Relaxed structures from a DFT study of interstitial O near the interface of amorphous Al2O3 on amorphous InGaZn4O7

They can include metastable forms and reference structures, such as a clean host or a free molecule. Learned potentials proposed many of the starting structures, and made any amorphous part.

A periodic cell (Al52Ga11In11O156Zn44, charge +2), relaxed in r2SCAN:
274
Lattice="11 0 0 0 11 0 0 0 25.5228" pbc="T T T"
Al 3.65 1.346 0.03
O 5.611 3.776 0.141
Zn 3.718 4.347 0.121
Zn 0.565 1.352 0.189
Zn 2.254 6.448 0.207
O 8.636 7.723 0.179
Zn 4.919 8.223 0.257
Al 10.71 4.547 0.377
Ga 6.689 0.507 0.489
O 4.09 6.409 0.493
Zn 10.589 7.915 0.455
In 7.605 5.834 0.636
O 7.234 9.806 0.558
O 3.303 9.092 0.855
Zn 8.619 2.362 1.392
O 2.395 4.961 1.449
O 6.187 7.221 1.549
O 3.965 1.858 1.706
O 10.435 1.598 1.824
O 6.909 1.381 2.108
O 7.749 4.06 2.055
O 0.841 7.607 2.122
In 7.802 8.531 2.107
O 10.703 4.476 2.185
In 5.727 3.191 2.257
Zn 4.482 6.534 2.387
Zn 2.378 8.86 2.538
Zn 1.188 5.754 2.697
O 8.791 6.725 2.715
Zn 10.715 10.95 2.773
Ga 3.05 0.944 3.029
O 9.555 9.435 2.998
O 1.671 10.66 3.058
Zn 0.317 2.799 3.185
O 4.795 4.872 3.294
In 8.935 4.847 3.646
Zn 10.442 7.703 3.554
O 3.792 7.882 3.639
O 6.967 9.659 3.683
Zn 6.324 0.634 3.828
O 2.139 2.4 3.833
O 4.398 0.003 3.867
O 5.583 2.497 4.341
Zn 5.284 8.941 4.403
O 1.888 5.499 4.519
In 3.348 3.885 4.624
Ga 8.681 10.044 4.632
O 10.308 0.204 4.814
O 10.174 3.358 4.753
Zn 5.706 5.75 4.811
O 0.903 8.384 4.89
Zn 2.596 7.338 5.104
Zn 1.081 10.339 5.078
O 9.926 6.305 5.157
O 7.523 5.022 5.259
O 7.713 0.484 5.396
O 6.318 7.381 5.586
Zn 4.268 0.498 5.728
In 0.331 4.817 5.823
O 8.892 8.672 5.847
Zn 9.44 1.596 5.923
Ga 8.11 6.87 5.919
In 6.449 3.237 6.131
O 4.628 4.616 6.063
O 2.417 0.188 6.217
O 5.117 9.758 6.178
In 10.731 7.955 6.624
O 1.811 3.562 6.67
O 3.297 7.762 6.876
Zn 6.66 10.806 6.909
O 5.391 1.451 7.033
Zn 1.506 1.637 6.997
O 8.192 2.482 7.153
Zn 5.348 8.189 7.265
O 0.585 6.179 7.48
Zn 2.726 9.592 7.485
O 10.685 1.482 7.587
O 0.757 9.416 7.618
O 8.691 6.882 7.757
Zn 4.667 5.099 7.937
O 6.269 4.055 8.174
Zn 2.346 6.792 8.245
O 6.685 9.552 8.41
Ga 1.979 3.813 8.527
O 5.587 6.738 8.509
Zn 4.229 1.186 8.576
Zn 9.74 2.879 8.578
Zn 0.022 10.848 8.649
Zn 6.993 2.36 8.775
Zn 7.303 5.628 8.841
O 2.542 2.082 8.883
O 3.846 10.29 8.941
Zn 10.245 5.735 8.958
O 3.128 5.105 9.108
In 8.339 8.499 9.165
O 8.788 4.481 9.341
O 0.389 3.994 9.409
O 9.473 10.157 9.675
O 5.699 1.4 9.913
O 2.392 7.696 9.894
O 8.549 2.051 10.054
Zn 5.666 10.221 10.074
O 10.406 7.161 10.261
O 1.135 10.96 10.278
O 7.501 7.06 10.417
Zn 5.489 7.25 10.382
In 2.824 9.592 10.718
Ga 8.534 0.387 10.81
In 2.14 1.689 10.986
Ga 8.407 3.676 11.114
Ga 1.058 7.256 11.055
Zn 3.45 5.104 11.221
O 4.772 8.83 11.235
O 6.584 3.915 11.317
O 7.163 10.33 11.309
Ga 5.399 2.478 11.377
Zn 0.401 4.389 11.376
Zn 10.751 9.983 11.422
O 3.692 3.18 11.467
Zn 8.953 6.94 11.742
O 3.494 0.3 11.802
O 9.597 4.932 11.829
O 4.929 6.141 11.931
O 1.687 5.76 12.031
O 1.167 8.813 12.036
O 0.711 2.654 12.148
O 9.739 0.427 12.181
O 9.395 8.673 12.616
Zn 6.461 5.299 12.764
O 8.437 2.635 12.855
Zn 4.747 7.839 12.992
Zn 7.722 9.588 13.015
O 5.632 1.623 13.104
Ga 10.173 1.992 13.134
Al 4.127 0.52 13.409
O 8.005 6.245 13.578
Zn 10.996 8.582 13.701
Zn 9.658 5.266 13.79
O 3.004 7.523 13.849
Al 1.988 6.062 14
Ga 7.106 2.413 14.105
Zn 1.576 2.678 14.134
Zn 4.316 3.254 14.076
O 6.354 8.333 14.085
O 2.726 4.42 14.195
O 0.194 6.665 14.185
O 3.196 1.655 14.274
O 6.186 4.073 14.319
O 4.232 9.971 14.326
O 0.221 1.218 14.38
O 10.505 3.696 14.376
O 7.204 10.657 14.583
O 1.243 9.609 14.83
Al 2.863 8.9 14.936
Al 7.577 7.315 14.96
Al 5.793 9.77 15.26
Al 0.372 10.986 15.542
O 7.809 1.895 15.743
O 9.08 7.802 15.805
O 1.784 5.988 15.932
O 9.715 10.406 15.929
Al 8.135 0.184 15.961
O 4.335 5.688 15.995
Al 0.153 6.714 16.022
O 4.59 3.247 16.143
Al 10.755 3.756 16.101
Al 2.932 4.452 16.118
Al 5.9 4.773 16.053
O 1.492 3.244 16.236
O 6.786 6.384 16.197
O 5.329 0.152 16.554
O 10.1 5.398 16.56
O 3.192 8.383 16.579
O 6.423 8.91 16.688
O 7.404 4.155 16.972
Al 9.732 8.955 16.957
O 0.893 0.548 17.051
Al 4.841 1.782 17.099
O 0.335 8.181 17.055
O 9.852 2.85 17.241
Al 3.541 6.508 17.408
Al 1.629 2.004 17.531
Al 7.957 2.515 17.523
Al 8.577 5.339 17.552
O 7.748 0.047 17.711
Al 6.44 7.457 17.785
Al 1.922 8.638 17.829
O 3.293 1.531 17.934
O 3.051 4.74 17.906
Al 6.102 10.252 17.986
O 6.167 2.334 18.193
O 5.053 6.528 18.421
O 7.81 6.599 18.537
O 2.446 7.193 18.624
O 9.476 9.434 18.648
O 2.225 10.049 18.802
O 1.106 2.955 18.916
O 8.781 1.909 19.105
Al 10.203 3.064 19.104
O 9.195 4.575 19.099
O 5.981 8.808 19.061
Al 8.948 0.145 19.242
Al 3.35 0.338 19.249
O 5.108 0.123 19.344
Al 2.53 4.195 19.489
Al 5.766 3.089 19.722
O 6.481 4.687 20.048
Al 10.015 8.502 20.037
O 3.964 3.114 20.093
O 1.159 5.305 20.082
Al 5.216 5.925 20.08
O 0.744 8.414 20.101
Al 8.198 5.624 20.153
O 10.694 0.252 20.25
Al 2.041 6.978 20.334
Al 1.198 10.142 20.407
O 9.352 6.992 20.45
O 3.586 5.588 20.632
Al 5.057 8.643 20.573
O 7.764 10.793 20.553
O 2.467 0.411 20.784
Al 6.12 0.334 20.899
O 10.544 3.019 20.935
O 3.322 8.351 20.97
O 5.92 2.064 21.153
O 5.888 7.155 21.181
Al 0.586 4.341 21.409
O 9.545 9.181 21.623
Al 10.765 1.424 21.664
O 5.327 9.957 21.696
Al 4.271 2.626 21.847
O 2.209 3.761 22.04
O 8.371 5.573 22.027
O 1.842 6.701 22.149
Al 9.04 7.317 22.174
Al 8.431 10.474 22.223
O 0.992 10.034 22.341
O 9.255 1.12 22.508
Al 3.313 5.339 22.5
Al 2.373 0.303 22.584
O 3.978 1.134 22.768
O 4.737 4.091 22.803
Al 2.984 8.084 22.762
O 1.093 1.606 22.927
O 10.788 4.831 22.927
O 6.87 0.306 23
O 7.659 7.965 23.015
O 4.238 6.847 23.116
Al 6.015 7.224 23.082
Al 8.971 4.587 23.325
O 10.456 7.501 23.264
O 7.587 3.382 23.36
Al 10.651 9.312 23.355
Al 5.105 10.536 23.43
Al 7.929 1.662 23.538
O 3.271 9.823 23.509
Al 0.784 6.331 23.594
Al 1.694 3.253 23.778
O 9.027 9.946 23.883
Al 6.077 4.2 23.978
O 2.265 5.1 24.056
O 6.558 5.872 24.212
O 5.785 8.833 24.167
O 2.025 7.806 24.359
Al 7.763 8.901 24.584
O 3.095 2.758 24.738
O 5.093 0.436 25.076
O 0.42 3.164 25.089
O 9.115 4.731 25.117
O 0.36 9.504 25.059
Al 2.184 9.566 25.075
O 8.052 1.523 25.264
O 0.34 6.132 25.403
O 2.172 0.359 25.474

A periodic cell (Al52Ga11In11O156Zn44), relaxed in r2SCAN:
274
Lattice="11 0 0 0 11 0 0 0 25.5228" pbc="T T T"
O 2.194 0.297 0.039
Zn 3.586 4.359 0.041
Al 3.624 1.351 0.063
O 5.498 3.706 0.087
Zn 0.574 1.319 0.22
Al 10.677 4.572 0.337
Zn 2.333 6.905 0.287
O 8.64 7.792 0.262
Zn 5.137 8.552 0.391
Ga 6.646 0.498 0.502
Zn 10.59 7.925 0.493
O 7.021 9.731 0.566
O 3.218 8.784 0.763
In 7.737 5.862 0.91
Zn 8.637 2.28 1.448
O 3.025 5.587 1.434
O 3.96 1.872 1.72
O 6.021 7.383 1.736
O 10.449 1.558 1.857
O 6.887 1.364 2.113
O 7.797 3.978 2.12
O 10.857 4.475 2.132
O 0.862 7.608 2.118
In 7.781 8.548 2.175
In 5.711 3.182 2.262
Zn 4.446 6.54 2.433
Zn 1.363 5.716 2.561
Zn 2.377 8.887 2.604
O 8.721 6.629 2.691
Zn 10.76 10.912 2.845
O 9.573 9.39 3.008
Ga 3.067 0.945 3.071
O 1.701 10.665 3.057
Zn 0.363 2.793 3.172
O 4.892 4.868 3.311
Zn 10.499 7.692 3.58
In 8.981 4.801 3.722
O 3.77 7.932 3.662
O 6.988 9.664 3.716
O 2.182 2.431 3.82
O 4.434 10.995 3.834
Zn 6.348 0.651 3.879
O 5.536 2.521 4.384
O 1.965 5.465 4.436
Zn 5.279 8.97 4.426
O 10.249 3.366 4.735
In 3.45 3.851 4.663
Ga 8.684 10.054 4.661
O 10.323 0.186 4.832
Zn 5.768 5.756 4.82
O 0.92 8.368 4.895
O 9.975 6.297 5.098
Zn 2.605 7.309 5.103
O 7.577 5.019 5.311
Zn 1.041 10.307 5.261
O 7.715 0.485 5.411
O 6.373 7.392 5.562
Zn 4.325 0.529 5.708
In 0.423 4.837 5.778
O 8.942 8.652 5.829
Zn 9.467 1.601 5.948
Ga 8.142 6.877 5.937
O 4.668 4.676 6.088
O 2.474 0.251 6.193
In 6.475 3.246 6.192
O 5.091 9.765 6.209
O 1.877 3.59 6.673
In 10.761 7.948 6.655
O 3.287 7.732 6.853
Zn 6.667 10.806 6.926
O 5.421 1.472 7.045
Zn 1.558 1.661 7.027
O 8.239 2.515 7.164
Zn 5.383 8.157 7.24
Zn 2.862 9.608 7.415
O 0.613 6.167 7.464
O 0.803 9.519 7.466
O 10.748 1.507 7.609
O 8.766 6.904 7.756
Zn 4.697 5.131 7.972
O 6.258 4.047 8.22
Zn 2.382 6.801 8.246
O 6.777 9.614 8.435
Ga 2.003 3.843 8.535
O 5.614 6.766 8.538
Zn 4.263 1.198 8.578
Zn 9.739 2.89 8.557
Zn 0.076 10.86 8.642
Zn 7.022 2.362 8.792
O 2.593 2.128 8.905
Zn 7.312 5.631 8.862
O 3.875 10.313 8.931
Zn 10.26 5.733 8.958
O 3.145 5.129 9.142
In 8.367 8.517 9.183
O 0.419 4.014 9.422
O 8.807 4.487 9.354
O 9.543 10.156 9.691
O 5.716 1.403 9.932
O 2.375 7.738 9.869
O 8.586 2.054 10.073
Zn 5.709 10.234 10.069
O 10.436 7.167 10.251
O 1.183 10.981 10.262
O 7.533 7.079 10.436
Zn 5.529 7.289 10.395
In 2.859 9.62 10.692
Ga 8.576 0.383 10.817
In 2.158 1.709 10.986
Ga 8.434 3.69 11.107
Ga 1.079 7.278 11.056
Zn 3.473 5.12 11.219
O 4.777 8.851 11.25
O 6.611 3.916 11.335
O 7.201 10.348 11.328
Ga 5.423 2.482 11.381
Zn 0.42 4.406 11.381
Zn 10.801 10.004 11.412
O 3.722 3.199 11.54
Zn 8.985 6.949 11.743
O 3.499 0.325 11.811
O 9.618 4.948 11.84
O 4.941 6.148 11.939
O 1.704 5.781 12.04
O 1.198 8.824 12.047
O 9.779 0.431 12.194
O 0.73 2.669 12.162
O 9.402 8.651 12.646
Zn 6.471 5.312 12.757
O 8.45 2.649 12.869
Zn 4.732 7.847 12.976
Zn 7.743 9.58 13.01
O 5.642 1.624 13.115
Ga 10.181 1.996 13.133
Al 4.13 0.535 13.413
O 7.999 6.231 13.6
Zn 0.011 8.586 13.685
Zn 9.661 5.28 13.791
O 3.005 7.531 13.866
Zn 4.297 3.276 14.011
Al 1.994 6.074 14.008
Ga 7.105 2.43 14.098
Zn 1.574 2.678 14.139
O 6.339 8.319 14.092
O 2.709 4.429 14.211
O 0.208 6.667 14.21
O 3.2 1.663 14.289
O 6.172 4.077 14.312
O 4.224 9.98 14.322
O 0.204 1.243 14.411
O 10.506 3.716 14.381
O 7.204 10.637 14.585
O 1.235 9.619 14.832
Al 2.856 8.916 14.931
Al 7.566 7.309 14.959
Al 5.787 9.756 15.235
Al 0.358 10.99 15.546
O 7.786 1.891 15.744
O 9.046 7.807 15.828
O 9.701 10.41 15.936
Al 8.122 0.184 15.954
Al 5.877 4.771 16.035
O 4.333 5.697 15.988
O 1.806 6.01 15.971
Al 0.164 6.706 16.038
O 4.573 3.25 16.129
Al 10.736 3.759 16.1
Al 2.95 4.433 16.12
O 1.476 3.249 16.239
O 6.817 6.365 16.221
O 5.313 0.158 16.532
O 10.085 5.405 16.571
O 3.178 8.408 16.58
O 6.374 8.9 16.68
O 7.372 4.143 16.965
Al 9.717 8.957 16.954
O 0.882 0.518 17.06
Al 4.813 1.783 17.073
O 0.318 8.185 17.057
O 9.832 2.841 17.23
Al 3.49 6.492 17.383
Al 1.593 1.988 17.508
Al 7.935 2.519 17.515
Al 8.514 5.372 17.511
O 7.722 0.03 17.703
Al 6.403 7.458 17.78
Al 1.908 8.645 17.815
O 3.263 1.524 17.909
O 3.046 4.726 17.907
Al 6.066 10.252 17.955
O 6.133 2.328 18.187
O 5.002 6.557 18.416
O 7.759 6.596 18.56
O 2.401 7.188 18.614
O 9.446 9.418 18.651
O 2.204 10.025 18.828
O 1.069 2.931 18.902
O 5.956 8.825 19.049
O 8.756 1.9 19.094
Al 10.172 3.064 19.088
O 9.149 4.566 19.065
Al 8.921 0.136 19.224
Al 3.304 0.343 19.23
O 5.062 0.121 19.312
Al 2.468 4.173 19.448
Al 5.699 3.098 19.698
O 6.42 4.69 20.046
Al 9.969 8.485 20.044
O 3.89 3.092 20.063
O 1.109 5.28 20.06
Al 8.169 5.602 20.133
Al 5.169 5.943 20.064
O 0.697 8.394 20.126
O 10.656 0.234 20.238
Al 1.993 6.949 20.32
Al 1.163 10.124 20.403
O 9.32 6.969 20.456
Al 4.995 8.672 20.53
O 7.733 10.799 20.539
O 3.553 5.576 20.63
Al 6.086 0.345 20.848
O 2.422 0.421 20.776
O 10.515 3.013 20.93
O 3.271 8.347 20.961
O 5.851 2.062 21.121
O 5.827 7.197 21.157
Al 0.541 4.353 21.421
Al 10.743 1.408 21.648
O 9.469 9.15 21.627
O 5.277 9.986 21.65
Al 4.176 2.595 21.796
O 2.154 3.744 22.041
O 8.376 5.504 21.997
O 1.803 6.626 22.13
Al 9.009 7.271 22.184
Al 8.386 10.463 22.209
O 0.926 10.043 22.334
O 9.252 1.078 22.512
Al 3.266 5.321 22.495
Al 2.328 0.293 22.573
Al 2.933 8.071 22.732
O 3.932 1.131 22.764
O 4.653 4.011 22.782
O 1.053 1.591 22.931
O 6.836 0.321 22.982
O 10.77 4.794 22.975
Al 5.914 7.29 23.021
O 4.179 6.836 23.136
O 7.625 7.852 23.078
Al 8.926 4.566 23.349
O 10.417 7.479 23.27
O 7.574 3.303 23.376
Al 10.604 9.294 23.38
Al 5.059 10.568 23.388
O 3.227 9.842 23.485
Al 7.949 1.598 23.57
Al 0.794 6.348 23.657
Al 1.616 3.246 23.771
O 6.514 5.69 23.804
Al 5.993 3.992 23.938
O 8.944 9.917 23.882
O 2.279 5.082 24.089
O 5.728 8.908 24.07
O 1.911 7.859 24.213
Al 7.716 8.845 24.592
O 2.968 2.715 24.78
Al 2.13 9.558 25.024
O 5.053 0.435 25.076
O 0.352 3.136 25.095
O 9.046 4.76 25.134
O 6.174 6.342 25.105
O 0.304 9.554 25.078
O 8.059 1.448 25.296
O 0.354 6.136 25.436

A periodic cell (Al52Ga11In11O156Zn44, charge +1, net moment 1 μB), relaxed in r2SCAN:
274
Lattice="11 0 0 0 11 0 0 0 25.5228" pbc="T T T"
Al 3.656 1.379 0.042
Zn 3.401 4.468 0.09
Zn 0.565 1.352 0.226
O 8.507 7.693 0.189
Al 10.662 4.589 0.358
Zn 2.193 7.05 0.447
Zn 10.475 7.897 0.394
Zn 5.086 8.682 0.403
Ga 6.665 0.538 0.492
O 5.343 4.329 0.63
In 7.441 5.755 0.581
O 7.009 9.747 0.595
O 3.203 8.884 0.809
Zn 8.6 2.365 1.399
O 2.925 5.667 1.513
O 6 7.201 1.457
O 3.978 1.876 1.72
O 10.421 1.603 1.845
O 6.882 1.396 2.119
O 7.742 4.042 2.083
O 0.853 7.652 2.085
In 7.736 8.449 2.128
O 10.816 4.503 2.158
Zn 4.457 6.505 2.418
In 5.691 3.189 2.455
Zn 1.29 5.749 2.629
Zn 2.355 8.928 2.642
O 8.785 6.712 2.714
Zn 10.707 10.944 2.801
O 9.516 9.433 2.963
Ga 3.05 0.979 3.057
O 1.667 10.711 3.065
Zn 0.317 2.809 3.185
O 4.801 4.895 3.456
Zn 10.441 7.713 3.51
O 3.782 7.923 3.647
In 8.931 4.861 3.658
O 6.943 9.584 3.688
Zn 6.344 0.575 3.822
O 2.156 2.461 3.817
O 4.402 10.993 3.835
O 5.528 2.443 4.459
O 1.88 5.514 4.505
Zn 5.243 8.966 4.451
Ga 8.67 10.022 4.62
O 10.175 3.386 4.731
O 10.301 0.192 4.816
In 3.32 3.906 4.756
O 0.906 8.396 4.837
Zn 5.685 5.785 4.933
Zn 2.588 7.34 5.099
O 9.922 6.318 5.159
Zn 1.055 10.354 5.189
O 7.525 5.03 5.288
O 7.697 0.448 5.381
O 6.337 7.409 5.648
Zn 4.345 0.605 5.688
In 0.322 4.84 5.812
Zn 9.437 1.58 5.928
O 8.907 8.674 5.855
Ga 8.125 6.879 5.953
O 2.486 0.28 6.17
In 6.469 3.26 6.19
O 4.632 4.616 6.17
O 5.062 9.795 6.215
In 10.758 7.974 6.599
O 1.825 3.599 6.661
O 3.308 7.761 6.857
Zn 6.665 10.803 6.918
Zn 1.53 1.657 7.017
O 5.441 1.466 7.089
O 8.211 2.483 7.16
Zn 5.371 8.21 7.297
O 0.807 9.532 7.437
Zn 2.837 9.645 7.4
O 0.596 6.207 7.467
O 10.713 1.505 7.583
O 8.708 6.891 7.781
Zn 4.691 5.093 8.038
O 6.291 4.057 8.239
Zn 2.37 6.811 8.233
O 6.704 9.544 8.409
Ga 1.987 3.841 8.529
O 5.595 6.753 8.543
Zn 4.242 1.191 8.594
Zn 9.736 2.888 8.565
Zn 0.062 10.852 8.622
Zn 7.002 2.335 8.787
O 2.564 2.116 8.877
Zn 7.318 5.641 8.879
O 3.867 10.299 8.937
Zn 10.248 5.752 8.951
O 3.116 5.133 9.143
In 8.353 8.508 9.201
O 0.396 4.016 9.4
O 8.805 4.486 9.351
O 9.514 10.166 9.648
O 5.707 1.39 9.942
O 2.357 7.737 9.862
O 8.563 2.051 10.059
Zn 5.677 10.223 10.079
O 1.162 10.976 10.245
O 10.406 7.178 10.254
O 7.51 7.061 10.439
Zn 5.504 7.266 10.412
In 2.834 9.608 10.702
Ga 8.563 0.381 10.8
In 2.144 1.7 10.98
Ga 1.058 7.275 11.05
Ga 8.416 3.681 11.113
O 4.767 8.84 11.249
O 6.593 3.919 11.328
Zn 3.447 5.107 11.251
O 7.211 10.289 11.275
Ga 5.408 2.484 11.388
Zn 0.402 4.402 11.369
Zn 10.78 10.001 11.408
O 3.7 3.185 11.477
O 3.491 0.313 11.802
O 9.602 4.94 11.834
Zn 8.966 6.943 11.758
O 4.928 6.141 11.946
O 1.683 5.777 12.026
O 1.182 8.825 12.034
O 0.714 2.666 12.142
O 9.758 0.432 12.175
O 9.395 8.666 12.623
Zn 6.465 5.305 12.77
O 8.439 2.639 12.859
Zn 4.735 7.841 12.999
Zn 7.732 9.582 13.01
O 5.639 1.617 13.107
Ga 10.175 1.995 13.129
Al 4.125 0.527 13.408
O 8.002 6.238 13.593
Zn 10.998 8.59 13.685
Zn 9.658 5.269 13.793
O 2.993 7.53 13.849
Al 1.98 6.072 14.004
Ga 7.106 2.42 14.105
Zn 1.572 2.679 14.134
Zn 4.31 3.263 14.069
O 6.348 8.323 14.091
O 2.717 4.428 14.187
O 0.187 6.67 14.183
O 3.197 1.662 14.275
O 6.182 4.072 14.318
O 4.228 9.974 14.319
O 0.216 1.222 14.378
O 10.502 3.7 14.377
O 7.205 10.644 14.579
O 1.234 9.611 14.824
Al 2.854 8.909 14.928
Al 7.578 7.312 14.965
Al 5.789 9.761 15.247
Al 0.363 10.988 15.537
O 7.797 1.888 15.746
O 9.077 7.804 15.816
O 1.779 6.001 15.93
O 9.707 10.407 15.932
Al 8.126 0.179 15.959
Al 5.887 4.777 16.049
O 4.335 5.702 15.973
Al 0.142 6.718 16.019
O 4.588 3.25 16.14
Al 10.745 3.759 16.099
Al 2.936 4.458 16.108
O 1.485 3.247 16.227
O 6.819 6.37 16.216
O 5.329 0.152 16.537
O 10.088 5.401 16.561
O 3.19 8.4 16.573
O 6.401 8.9 16.684
O 0.894 0.525 17.044
O 7.385 4.144 16.975
Al 9.732 8.959 16.961
Al 4.832 1.78 17.085
O 0.332 8.184 17.057
O 9.84 2.846 17.234
Al 3.53 6.502 17.393
Al 1.613 1.987 17.503
Al 7.949 2.515 17.522
Al 8.545 5.35 17.534
O 7.739 0.028 17.71
Al 6.435 7.453 17.786
Al 1.923 8.645 17.817
O 3.279 1.52 17.909
O 3.045 4.747 17.884
Al 6.086 10.243 17.968
O 6.156 2.322 18.193
O 5.042 6.533 18.411
O 7.794 6.593 18.557
O 2.435 7.197 18.617
O 9.466 9.418 18.658
O 2.219 10.031 18.825
O 1.089 2.939 18.893
O 8.775 1.897 19.102
Al 10.194 3.057 19.096
O 9.18 4.565 19.087
O 5.978 8.81 19.062
Al 8.941 0.134 19.236
Al 3.327 0.34 19.233
O 5.084 0.116 19.313
Al 2.496 4.186 19.427
Al 5.727 3.093 19.706
O 3.917 3.112 20.036
O 6.46 4.682 20.056
O 1.147 5.279 20.068
Al 8.198 5.613 20.148
Al 5.2 5.929 20.066
O 0.733 8.399 20.136
Al 10.006 8.492 20.052
O 10.686 0.232 20.234
Al 2.039 6.957 20.327
Al 1.194 10.13 20.408
O 9.344 6.982 20.464
O 3.569 5.6 20.611
Al 5.043 8.65 20.566
O 7.749 10.793 20.551
Al 6.098 0.347 20.846
O 2.452 0.427 20.783
O 10.551 2.998 20.938
O 3.311 8.354 20.977
O 5.847 2.058 21.131
O 5.86 7.157 21.178
Al 0.608 4.319 21.409
O 9.521 9.162 21.643
Al 10.771 1.39 21.657
O 5.308 9.988 21.669
Al 4.154 2.633 21.791
O 2.238 3.717 22.035
O 8.4 5.537 22.03
O 1.841 6.648 22.137
Al 9.037 7.286 22.193
Al 8.395 10.443 22.221
O 0.949 10.072 22.352
O 9.288 1.038 22.518
Al 3.304 5.346 22.482
Al 2.354 0.313 22.584
O 4.727 4.096 22.681
O 3.944 1.164 22.786
Al 2.976 8.076 22.753
O 1.077 1.617 22.946
O 6.857 0.316 23.012
O 10.847 4.78 22.956
O 7.631 7.899 23.022
O 4.211 6.832 23.148
Al 5.967 7.203 23.073
O 7.708 3.307 23.21
Al 9.048 4.543 23.3
O 10.446 7.481 23.288
Al 10.616 9.307 23.371
Al 5.078 10.574 23.393
O 3.26 9.85 23.493
Al 7.986 1.606 23.552
Al 6.171 4.137 23.673
Al 0.848 6.359 23.666
Al 1.658 3.259 23.777
O 8.954 9.903 23.903
O 2.278 5.093 24.061
O 6.495 5.787 24.139
O 5.759 8.847 24.11
O 1.955 7.866 24.247
Al 7.679 8.867 24.566
O 3.06 2.789 24.78
Al 2.126 9.595 25.017
O 5.051 0.38 25.101
O 0.421 3.181 25.132
O 9.059 4.71 25.102
O 0.299 9.542 25.087
O 8.106 1.442 25.278
O 5.95 3.293 25.261
O 0.337 6.146 25.432
O 2.19 0.355 25.506
